Relaxed structures from a DFT study of interstitial Si at the Si core of the Frank partial of vacancy type in SiC (P63mc)

They can include metastable forms and reference structures, such as a clean host or a free molecule. Learned potentials proposed many of the starting structures, and made any amorphous part.

The defect in the dipole's cell (C360Si361, charge +1, net moment 1 μB), relaxed in r2SCAN:
721
Lattice="15.9459 -19.0004 0.0069 16.0182 19.0004 0.1043 0 0 12.3107" pbc="T T T"
C 14.194 -6.493 0.045
C 19.484 -6.544 0.06
Si 15.979 -5.932 0.059
Si 21.238 -5.863 0.066
Si 26.558 -5.327 0.088
C 16.024 -4.061 0.089
C 21.251 -3.997 0.076
C 10.709 -3.711 0.061
Si 17.784 -3.437 0.092
C 26.562 -3.425 0.106
Si 12.546 -3.339 0.092
Si 22.987 -3.32 0.076
C 17.851 -1.561 0.124
C 23.013 -1.455 0.136
Si 16.111 -0.934 0.137
Si 21.245 -0.912 0.134
C 21.163 0.928 0.127
Si 19.454 1.568 0.137
C 8.986 2.864 0.114
C 24.679 3.137 0.099
C 14.28 3.41 0.146
C 19.457 3.437 0.117
Si 10.728 3.745 0.144
Si 21.206 4.025 0.103
Si 16.014 4.06 0.131
C 10.686 5.603 0.109
Si 7.12 5.748 0.064
C 16.004 5.931 0.11
C 21.259 5.874 0.094
Si 12.454 6.371 0.109
Si 17.761 6.578 0.102
C 7.129 7.657 0.063
C 12.469 8.249 0.092
C 17.768 8.467 0.086
Si 10.661 8.675 0.085
Si 15.992 9.076 0.086
C 10.668 10.557 0.071
C 12.685 -1.513 0.168
Si 10.975 -0.87 0.222
C 16.105 0.932 0.164
Si 14.371 1.551 0.188
C 11.037 0.917 0.28
Si 24.251 1.377 0.273
Si 9.219 1.023 0.389
Si 6.363 0.23 1.224
C 8.001 -3.32 1.407
Si 4.469 -2.305 1.425
C 4.505 -0.356 1.354
C 16.801 -16.752 1.486
C 18.625 -14.197 1.525
C 13.235 -14.043 1.515
Si 15.038 -13.488 1.523
Si 20.413 -13.514 1.548
C 15.042 -11.572 1.546
C 9.731 -11.103 1.526
Si 13.285 -10.829 1.541
C 7.947 -8.387 1.506
Si 11.514 -8.152 1.541
C 6.169 -5.674 1.48
Si 7.973 -5.225 1.464
C 2.642 -2.903 1.457
Si 0.834 0.323 1.455
C 25.332 0.416 1.499
C 6.354 2.286 1.48
Si 2.68 2.881 1.478
C 20.405 -11.583 1.572
Si 18.611 -10.993 1.562
C 18.601 -9.093 1.578
C 13.265 -8.938 1.556
C 23.928 -8.745 1.601
Si 16.831 -8.457 1.574
Si 22.121 -8.304 1.593
C 16.845 -6.568 1.595
C 22.122 -6.434 1.603
C 11.519 -6.27 1.555
Si 18.61 -5.937 1.602
Si 13.337 -5.836 1.586
Si 23.873 -5.719 1.606
C 18.644 -4.062 1.624
C 13.394 -3.987 1.626
C 23.852 -3.898 1.605
Si 15.175 -3.42 1.634
Si 20.39 -3.402 1.626
Si 9.818 -3.013 1.603
Si 25.515 -3.009 1.587
C 29.15 -2.95 1.604
Si 24.224 -1.136 1.562
C 30.964 -0.311 1.592
Si 27.284 0.516 1.555
Si 22.134 1.554 1.583
C 27.379 2.509 1.601
Si 29.21 3.026 1.601
Si 8.038 3.308 1.628
C 22.062 3.396 1.637
Si 23.847 3.835 1.616
C 8.03 5.219 1.615
C 23.923 5.665 1.628
C 18.632 5.939 1.643
Si 25.748 6.003 1.614
Si 9.775 6.095 1.64
Si 15.12 6.535 1.645
Si 20.404 6.521 1.636
C 9.797 7.979 1.625
Si 7.984 8.374 1.604
C 15.126 8.419 1.628
C 20.415 8.399 1.622
Si 23.993 8.726 1.618
Si 13.333 8.932 1.628
Si 18.653 9.082 1.622
C 13.33 10.828 1.612
C 18.646 10.978 1.608
Si 11.523 11.276 1.616
Si 22.205 11.419 1.604
Si 16.864 11.631 1.607
C 11.523 13.18 1.619
C 16.852 13.553 1.593
Si 13.24 14.068 1.603
Si 18.649 14.173 1.584
Si 15.011 16.747 1.585
C 15.264 -1.556 1.675
C 20.445 -1.536 1.676
Si 13.537 -0.917 1.705
Si 18.695 -0.933 1.672
C 13.556 0.924 1.736
C 18.682 0.934 1.698
Si 16.939 1.567 1.7
C 11.671 3.32 1.694
C 16.88 3.442 1.672
Si 13.399 3.989 1.681
Si 18.621 4.066 1.661
C 13.367 5.84 1.652
C 9.946 -1.181 1.789
Si 11.818 1.506 1.793
C 8.762 -0.071 2.038
C 7.286 -0.563 2.61
Si 7.186 -2.512 2.901
Si 3.586 0.306 2.93
C 14.057 -16.695 3.032
Si 15.892 -16.097 3.03
Si 8.848 -7.849 3.044
C 8.834 -5.952 3.021
Si 5.32 -4.946 3.012
C 5.354 -3.004 2.973
C 1.748 -0.326 2.979
C 3.597 2.239 3.008
Si 5.412 2.91 3.029
C 15.919 -14.173 3.057
Si 17.72 -13.554 3.067
Si 12.382 -13.309 3.058
C 17.72 -11.635 3.094
C 12.377 -11.397 3.076
Si 15.945 -10.97 3.089
Si 21.267 -10.883 3.12
Si 10.635 -10.572 3.068
C 15.937 -9.075 3.107
C 21.255 -8.993 3.127
C 10.6 -8.683 3.074
Si 14.179 -8.37 3.1
Si 19.476 -8.432 3.122
Si 24.803 -8.046 3.144
C 14.195 -6.492 3.122
C 19.484 -6.542 3.139
C 24.808 -6.172 3.144
Si 15.981 -5.932 3.137
Si 21.239 -5.864 3.144
Si 10.661 -5.574 3.093
Si 26.534 -5.281 3.145
C 10.707 -3.711 3.138
Si 23.003 -3.324 3.145
C 26.503 -3.337 3.138
Si 28.186 -2.349 3.131
C 23.183 -1.413 3.136
C 28.11 -0.279 3.113
Si 30.008 0.35 3.117
Si 24.75 1.233 3.068
C 24.654 3.047 3.143
Si 26.57 3.313 3.148
C 5.387 4.874 3.08
Si 7.119 5.747 3.142
C 7.128 7.656 3.14
C 10.666 10.554 3.149
C 21.307 10.852 3.145
C 15.981 10.978 3.149
Si 14.183 11.543 3.149
Si 19.543 11.589 3.143
C 14.164 13.484 3.14
C 19.536 13.507 3.125
Si 15.945 14.181 3.133
C 15.927 16.11 3.122
Si 17.75 16.748 3.102
C 16.027 -4.062 3.166
C 21.259 -3.991 3.156
Si 17.787 -3.438 3.168
Si 12.544 -3.339 3.169
C 17.851 -1.564 3.202
C 12.68 -1.514 3.244
Si 16.112 -0.937 3.214
Si 21.378 -0.906 3.18
C 16.111 0.928 3.235
C 21.384 0.938 3.219
Si 19.574 1.564 3.215
C 8.985 2.864 3.192
C 14.283 3.409 3.222
C 19.486 3.429 3.197
Si 10.727 3.745 3.221
Si 21.234 4.003 3.191
Si 16.018 4.059 3.208
C 26.585 5.227 3.155
C 10.686 5.603 3.186
C 16.003 5.931 3.186
C 21.269 5.86 3.175
Si 23.064 6.345 3.162
Si 12.453 6.372 3.187
Si 17.761 6.577 3.178
C 12.469 8.249 3.169
C 23.074 8.213 3.158
C 17.767 8.466 3.163
Si 10.66 8.673 3.164
Si 21.319 8.966 3.157
Si 15.991 9.077 3.163
Si 10.972 -0.871 3.298
Si 14.375 1.55 3.262
C 11.035 0.917 3.356
Si 9.217 1.023 3.466
Si 6.365 0.229 4.302
C 4.509 -0.357 4.431
Si 7.974 -5.224 4.542
C 8.001 -3.32 4.484
C 2.645 -2.904 4.534
Si 4.471 -2.306 4.503
Si 0.815 0.322 4.525
C 16.794 -16.754 4.563
C 18.623 -14.199 4.602
C 13.236 -14.043 4.593
Si 15.038 -13.489 4.6
Si 20.411 -13.516 4.627
C 15.043 -11.572 4.623
C 9.729 -11.104 4.604
Si 18.611 -10.994 4.639
Si 13.285 -10.828 4.619
C 13.265 -8.937 4.632
C 7.948 -8.384 4.584
Si 11.514 -8.151 4.618
C 11.519 -6.27 4.633
C 6.169 -5.673 4.558
C 25.351 0.422 4.61
C 6.354 2.286 4.558
Si 2.676 2.879 4.555
C 20.404 -11.586 4.651
C 18.601 -9.094 4.655
C 23.927 -8.747 4.68
Si 16.832 -8.457 4.652
Si 22.121 -8.305 4.671
C 16.846 -6.567 4.673
C 22.122 -6.434 4.682
Si 18.612 -5.934 4.681
Si 13.337 -5.836 4.663
Si 23.871 -5.716 4.683
C 18.649 -4.058 4.7
C 13.393 -3.987 4.703
C 23.851 -3.891 4.686
Si 15.174 -3.421 4.709
Si 20.399 -3.396 4.698
Si 9.818 -3.013 4.681
Si 25.512 -2.991 4.685
C 29.126 -2.942 4.673
C 15.256 -1.558 4.746
C 20.498 -1.527 4.714
Si 24.242 -1.124 4.675
Si 18.726 -0.935 4.727
C 30.917 -0.312 4.655
Si 27.266 0.509 4.657
C 18.712 0.932 4.744
C 27.38 2.512 4.682
Si 29.206 3.025 4.681
Si 8.037 3.308 4.706
C 16.885 3.439 4.743
C 22.077 3.367 4.74
Si 23.858 3.8 4.705
Si 18.626 4.062 4.733
C 8.029 5.218 4.692
C 23.927 5.642 4.687
C 13.366 5.839 4.728
C 18.633 5.936 4.716
Si 25.746 6.001 4.702
Si 9.775 6.094 4.718
Si 15.118 6.537 4.721
Si 20.403 6.522 4.708
C 9.796 7.976 4.702
Si 7.983 8.372 4.682
C 15.123 8.422 4.705
C 20.414 8.399 4.696
Si 23.993 8.731 4.695
Si 13.329 8.936 4.705
Si 18.653 9.082 4.697
C 13.323 10.836 4.688
C 18.647 10.978 4.684
Si 11.515 11.29 4.684
Si 22.205 11.42 4.682
Si 16.865 11.63 4.684
C 11.505 13.211 4.677
C 16.855 13.551 4.67
Si 13.232 14.077 4.674
Si 18.651 14.172 4.661
Si 14.993 16.747 4.657
Si 13.533 -0.917 4.779
C 13.552 0.924 4.806
Si 16.955 1.564 4.756
C 11.671 3.32 4.77
Si 13.399 3.989 4.756
C 9.946 -1.181 4.867
Si 11.816 1.506 4.868
Si 22.183 1.524 4.871
C 8.762 -0.071 5.116
C 7.287 -0.563 5.688
Si 7.187 -2.512 5.979
C 1.746 -0.326 6.045
Si 3.586 0.306 6.002
C 14.052 -16.696 6.112
Si 15.888 -16.098 6.109
C 15.918 -14.174 6.135
Si 17.719 -13.554 6.145
Si 12.383 -13.301 6.137
Si 10.637 -10.572 6.146
Si 8.849 -7.849 6.123
C 8.834 -5.952 6.099
Si 5.32 -4.947 6.09
C 5.354 -3.004 6.051
Si 24.47 1.267 6.051
C 3.597 2.239 6.084
Si 5.411 2.909 6.106
C 17.719 -11.636 6.172
C 12.383 -11.39 6.155
Si 15.944 -10.97 6.167
Si 21.267 -10.883 6.198
C 15.937 -9.075 6.184
C 21.255 -8.993 6.205
C 10.6 -8.682 6.152
Si 14.178 -8.371 6.178
Si 19.475 -8.433 6.2
Si 24.803 -8.046 6.221
C 14.195 -6.493 6.2
C 19.483 -6.543 6.218
C 24.807 -6.172 6.221
Si 15.98 -5.932 6.214
Si 21.238 -5.864 6.222
Si 10.661 -5.574 6.171
Si 26.532 -5.281 6.223
C 16.025 -4.062 6.242
C 21.254 -3.992 6.235
C 10.708 -3.711 6.216
Si 17.785 -3.438 6.24
Si 12.545 -3.339 6.246
Si 22.994 -3.317 6.226
C 26.499 -3.339 6.228
Si 28.177 -2.348 6.214
C 23.162 -1.411 6.227
C 28.083 -0.279 6.206
Si 29.994 0.351 6.199
C 24.692 3.092 6.219
Si 26.545 3.322 6.228
C 5.386 4.874 6.158
C 26.599 5.241 6.234
Si 7.119 5.747 6.219
C 21.263 5.868 6.245
Si 23.063 6.341 6.229
C 7.128 7.655 6.218
C 12.469 8.249 6.247
C 23.074 8.211 6.23
C 17.767 8.467 6.238
Si 10.66 8.672 6.237
Si 21.319 8.965 6.232
Si 15.991 9.077 6.24
C 10.666 10.552 6.219
C 21.307 10.851 6.222
C 15.981 10.978 6.225
Si 14.183 11.542 6.223
Si 19.543 11.589 6.22
C 14.165 13.483 6.209
C 19.537 13.507 6.203
Si 15.945 14.181 6.205
C 15.926 16.11 6.189
Si 17.749 16.748 6.174
C 17.847 -1.564 6.251
C 12.681 -1.514 6.322
Si 16.109 -0.936 6.276
Si 21.346 -0.91 6.268
C 16.106 0.93 6.291
C 21.245 0.922 6.347
Si 14.371 1.55 6.327
Si 19.508 1.559 6.304
C 8.985 2.864 6.269
C 14.281 3.409 6.296
C 19.47 3.43 6.275
Si 10.727 3.744 6.298
Si 21.218 4.015 6.266
Si 16.015 4.059 6.279
C 10.686 5.603 6.264
C 16.003 5.931 6.26
Si 12.454 6.371 6.264
Si 17.76 6.577 6.252
Si 10.973 -0.871 6.376
C 11.035 0.917 6.432
Si 9.217 1.023 6.544
Si 6.363 0.229 7.379
C 4.505 -0.357 7.507
C 16.799 -16.753 7.639
C 6.169 -5.674 7.636
Si 7.974 -5.224 7.62
C 8.002 -3.32 7.562
C 2.642 -2.903 7.61
Si 4.469 -2.306 7.58
Si 0.829 0.322 7.593
C 6.354 2.286 7.635
Si 2.678 2.881 7.632
C 18.624 -14.197 7.68
C 13.234 -14.043 7.672
Si 15.036 -13.489 7.678
Si 20.412 -13.515 7.705
C 15.043 -11.572 7.701
C 20.405 -11.583 7.73
C 9.73 -11.103 7.682
Si 18.611 -10.994 7.717
Si 13.286 -10.827 7.697
C 18.6 -9.094 7.734
C 13.265 -8.936 7.711
Si 16.83 -8.458 7.73
C 7.947 -8.387 7.661
Si 22.121 -8.304 7.748
Si 11.514 -8.151 7.697
C 11.519 -6.27 7.711
Si 13.337 -5.836 7.741
C 29.146 -2.95 7.738
C 30.954 -0.312 7.712
C 25.223 0.463 7.712
Si 27.203 0.538 7.741
Si 11.525 11.273 7.75
C 11.524 13.174 7.731
C 16.852 13.552 7.747
Si 13.238 14.068 7.743
Si 18.649 14.172 7.739
Si 15.006 16.746 7.726
C 23.927 -8.747 7.758
C 16.843 -6.569 7.751
C 22.121 -6.434 7.759
Si 18.607 -5.939 7.759
Si 23.87 -5.716 7.758
C 18.637 -4.066 7.778
C 13.394 -3.986 7.78
C 23.844 -3.896 7.764
Si 15.175 -3.42 7.785
Si 20.381 -3.408 7.775
Si 9.818 -3.013 7.759
Si 25.504 -3 7.781
C 15.264 -1.555 7.82
C 20.421 -1.548 7.763
Si 24.207 -1.118 7.789
Si 18.676 -0.934 7.79
C 18.632 0.932 7.815
Si 16.91 1.568 7.83
C 27.366 2.516 7.757
Si 29.197 3.024 7.758
Si 8.038 3.308 7.783
C 11.671 3.32 7.848
C 16.87 3.443 7.819
C 22.053 3.402 7.805
Si 23.851 3.827 7.753
Si 13.398 3.989 7.833
Si 18.61 4.07 7.807
C 8.03 5.219 7.77
C 23.922 5.663 7.759
C 13.367 5.839 7.805
C 18.628 5.942 7.792
Si 25.749 6.002 7.777
Si 9.776 6.095 7.795
Si 15.12 6.535 7.798
Si 20.4 6.526 7.782
C 9.797 7.978 7.78
Si 7.984 8.373 7.759
C 15.126 8.418 7.782
C 20.414 8.402 7.772
Si 23.993 8.725 7.772
Si 13.333 8.931 7.782
Si 18.652 9.083 7.774
C 13.331 10.826 7.765
C 18.645 10.979 7.762
Si 22.205 11.418 7.76
Si 16.864 11.631 7.761
C 9.948 -1.18 7.945
Si 13.537 -0.916 7.855
C 13.555 0.925 7.881
Si 11.818 1.506 7.944
Si 22.069 1.557 7.914
C 8.763 -0.071 8.194
C 7.287 -0.562 8.765
Si 24.216 1.37 9.045
C 5.354 -3.004 9.129
Si 7.186 -2.511 9.057
C 1.746 -0.325 9.124
Si 3.585 0.306 9.081
C 14.063 -16.69 9.185
Si 15.895 -16.092 9.185
C 15.921 -14.17 9.212
Si 17.721 -13.552 9.223
Si 12.378 -13.304 9.214
C 17.72 -11.634 9.25
C 12.382 -11.392 9.232
Si 15.945 -10.971 9.245
Si 10.636 -10.573 9.224
C 10.6 -8.683 9.23
Si 8.848 -7.85 9.2
C 8.834 -5.952 9.177
Si 10.661 -5.574 9.249
Si 5.319 -4.947 9.167
C 26.559 -3.444 9.25
C 22.989 -1.454 9.231
C 28.21 -0.254 9.22
Si 30.052 0.356 9.242
C 3.598 2.239 9.161
Si 5.412 2.91 9.184
C 5.387 4.874 9.236
Si 21.268 -10.88 9.277
C 15.936 -9.076 9.263
C 21.257 -8.987 9.286
Si 14.178 -8.37 9.256
Si 19.475 -8.433 9.279
Si 24.802 -8.045 9.3
C 14.194 -6.492 9.278
C 19.482 -6.545 9.297
C 24.811 -6.17 9.296
Si 15.978 -5.932 9.292
Si 21.236 -5.864 9.3
Si 26.556 -5.334 9.272
C 16.022 -4.061 9.321
C 21.247 -4.001 9.316
C 10.709 -3.71 9.294
Si 17.781 -3.438 9.321
Si 12.546 -3.338 9.324
Si 22.98 -3.315 9.294
Si 28.208 -2.369 9.277
C 17.844 -1.563 9.341
Si 21.226 -0.913 9.296
C 8.987 2.864 9.347
C 24.673 3.126 9.274
Si 26.522 3.309 9.29
C 19.45 3.44 9.347
Si 21.201 4.028 9.336
C 26.597 5.232 9.315
C 10.687 5.603 9.342
Si 7.12 5.748 9.297
C 16.002 5.932 9.34
C 21.256 5.877 9.324
Si 23.062 6.336 9.31
Si 12.455 6.371 9.342
Si 17.759 6.579 9.331
C 7.129 7.656 9.296
C 12.47 8.248 9.324
C 23.074 8.207 9.311
C 17.768 8.468 9.317
Si 10.661 8.674 9.316
Si 21.318 8.964 9.31
Si 15.992 9.076 9.318
C 10.668 10.556 9.297
C 21.307 10.851 9.3
C 15.981 10.978 9.304
Si 14.183 11.54 9.301
Si 19.542 11.589 9.298
C 14.161 13.482 9.288
C 19.535 13.507 9.281
Si 15.942 14.182 9.284
C 15.925 16.112 9.269
Si 17.748 16.749 9.252
C 12.686 -1.512 9.4
Si 16.106 -0.933 9.361
C 16.092 0.932 9.38
C 21.124 0.925 9.366
Si 14.363 1.551 9.411
Si 19.427 1.57 9.357
C 14.277 3.41 9.376
Si 10.728 3.744 9.377
Si 16.01 4.061 9.359
Si 10.976 -0.87 9.454
C 11.039 0.918 9.511
Si 9.22 1.023 9.622
Si 6.364 0.23 10.457
C 8.002 -3.32 10.64
C 4.506 -0.356 10.585
C 16.802 -16.751 10.717
C 13.234 -14.045 10.749
C 7.946 -8.388 10.739
C 6.169 -5.674 10.713
Si 7.973 -5.225 10.697
C 2.642 -2.903 10.688
Si 4.469 -2.305 10.658
Si 25.805 -0.859 10.701
Si 0.828 0.324 10.677
C 6.354 2.287 10.713
Si 2.68 2.881 10.71
C 18.625 -14.197 10.757
Si 15.038 -13.489 10.755
Si 20.413 -13.514 10.782
C 15.042 -11.573 10.779
C 20.405 -11.583 10.806
C 9.726 -11.108 10.759
Si 18.611 -10.994 10.795
Si 13.286 -10.827 10.774
C 18.6 -9.094 10.811
C 13.266 -8.936 10.789
C 23.93 -8.746 10.835
Si 16.83 -8.458 10.807
Si 22.13 -8.291 10.826
Si 11.514 -8.151 10.774
C 16.842 -6.569 10.828
C 22.142 -6.408 10.837
C 11.519 -6.269 10.788
Si 18.606 -5.937 10.836
Si 13.338 -5.835 10.819
Si 23.901 -5.668 10.836
C 23.915 -3.797 10.838
Si 25.685 -3.064 10.835
Si 9.819 -3.013 10.836
C 29.142 -2.95 10.825
Si 23.64 -0.85 10.832
C 30.947 -0.306 10.803
Si 27.504 0.534 10.825
C 23.651 0.948 10.843
C 27.358 2.501 10.837
Si 29.211 3.027 10.835
Si 23.841 3.788 10.842
C 8.03 5.219 10.848
C 23.915 5.638 10.849
Si 7.984 8.373 10.837
C 13.33 10.829 10.844
C 18.645 10.979 10.84
Si 11.523 11.276 10.839
Si 22.205 11.418 10.838
Si 16.863 11.631 10.84
C 11.514 13.185 10.831
C 16.851 13.553 10.825
Si 13.235 14.066 10.827
Si 18.648 14.173 10.817
Si 15.007 16.75 10.809
C 18.635 -4.063 10.857
C 13.394 -3.986 10.859
Si 15.175 -3.419 10.866
Si 20.379 -3.406 10.855
C 15.265 -1.554 10.905
C 20.435 -1.541 10.875
Si 13.539 -0.916 10.937
Si 18.679 -0.93 10.887
C 18.627 0.936 10.909
Si 16.905 1.568 10.92
Si 21.933 1.554 10.885
Si 8.038 3.308 10.861
C 11.671 3.32 10.927
C 16.867 3.444 10.901
C 22.031 3.39 10.873
Si 13.399 3.989 10.914
Si 18.606 4.072 10.888
C 13.368 5.839 10.885
C 18.627 5.943 10.873
Si 25.742 5.993 10.851
Si 9.776 6.095 10.873
Si 15.12 6.535 10.878
Si 20.399 6.528 10.864
C 9.798 7.979 10.858
C 15.126 8.419 10.861
C 20.413 8.403 10.852
Si 23.992 8.725 10.85
Si 13.333 8.932 10.86
Si 18.652 9.084 10.854
C 9.949 -1.18 11.023
C 13.556 0.926 10.968
Si 11.818 1.506 11.026
C 8.764 -0.071 11.271
C 7.287 -0.562 11.842
Si 7.186 -2.511 12.134
Si 5.319 -4.946 12.245
C 5.353 -3.003 12.206
C 1.746 -0.325 12.206
Si 3.586 0.307 12.16
C 3.598 2.24 12.24
C 14.068 -16.691 12.266
Si 15.899 -16.091 12.263
C 15.922 -14.17 12.29
Si 17.722 -13.552 12.3
Si 12.381 -13.302 12.29
C 17.72 -11.634 12.327
C 12.382 -11.392 12.308
Si 15.945 -10.97 12.323
Si 10.636 -10.573 12.298
C 15.936 -9.076 12.34
C 10.6 -8.683 12.306
Si 14.178 -8.37 12.334
Si 8.848 -7.85 12.277
C 8.834 -5.952 12.254
Si 10.661 -5.574 12.327
Si 5.412 2.91 12.262
C 5.387 4.874 12.313
C 15.925 16.112 12.35
Si 17.749 16.749 12.332
Si 21.268 -10.879 12.352
C 21.258 -8.987 12.357
Si 19.476 -8.432 12.354
Si 24.802 -8.044 12.374
C 24.812 -6.168 12.376
Si 28.218 -2.367 12.374
C 28.242 -0.265 12.398
Si 30.07 0.354 12.376
Si 26.532 3.314 12.386
C 26.599 5.234 12.387
Si 23.062 6.337 12.389
C 23.074 8.207 12.389
Si 21.318 8.963 12.39
C 21.307 10.85 12.379
C 15.981 10.978 12.382
Si 14.183 11.541 12.381
Si 19.542 11.589 12.376
C 14.161 13.483 12.37
C 19.535 13.507 12.359
Si 15.943 14.182 12.363
